Relaxed structures from a DFT study of the aqueous oxidation of the Si-Si bond of Si(OH)3-SiH3 (a cluster model of silicon) by HO2⁻; 1 further explicit water, multistep oxidation

They can include metastable forms and fragments. Learned potentials proposed many of the starting structures.

The reactants' complex (9 H, 6 O and 2 Si atoms, charge -1, singlet), relaxed in B3LYP-D4 in a continuum of water:
17
pbc="F F F"
O 2.333 0.3 1.545
Si 0.887 0.124 0.733
O 0.161 1.633 0.776
O 0.996 -0.389 -0.775
Si -0.331 -1.351 2.097
O 0.466 1.466 -2.5
O -0.816 1.798 -1.914
O -1.414 -0.891 -1.869
H 2.976 0.928 1.179
H -0.316 1.851 -0.052
H 0.808 0.752 -1.85
H 0.32 -2.689 2.196
H -1.692 -1.571 1.529
H -0.514 -0.848 3.488
H -1.305 0.936 -1.979
H -2.035 -1.187 -1.187
H -0.523 -0.86 -1.417

The products' complex (9 H, 6 O and 2 Si atoms, charge -1, singlet), relaxed in B3LYP-D4 in a continuum of water:
17
pbc="F F F"
O -1.455 -1.357 -2.518
Si -0.891 -0.686 -1.107
O -0.79 -2.028 -0.142
O -1.75 0.512 -0.537
Si 1.78 0.888 -0.906
O 0.68 -0.215 -1.414
O 0.139 -1.164 2.32
O -1.034 1.25 1.846
H -1.775 -0.733 -3.185
H -0.448 -1.835 0.763
H -1.323 1.012 0.896
H 2.921 0.876 -1.853
H 1.197 2.253 -0.865
H 2.278 0.548 0.452
H 1.101 -1.063 2.269
H -0.41 1.985 1.749
H -0.219 -0.241 2.232

An intermediate (9 H, 6 O and 2 Si atoms, charge -1, singlet), relaxed in B3LYP-D4 in a continuum of water:
17
pbc="F F F"
O 1.483 -0.379 1.426
Si 0.328 -0.64 0.213
O 0.113 -2.308 0.691
O -1.227 -0.109 0.685
Si 0.641 -1.394 -2.022
O 0.694 0.963 -0.566
O 0.977 2.087 0.349
O -1.671 2.519 0.973
H 1.733 0.56 1.459
H 0.22 -2.463 1.642
H -1.739 -0.784 1.154
H 0.376 -0.413 -3.114
H 2.057 -1.837 -2.218
H -0.195 -2.59 -2.345
H -1.669 1.532 0.87
H -2.189 2.852 0.226
H 0.067 2.405 0.576
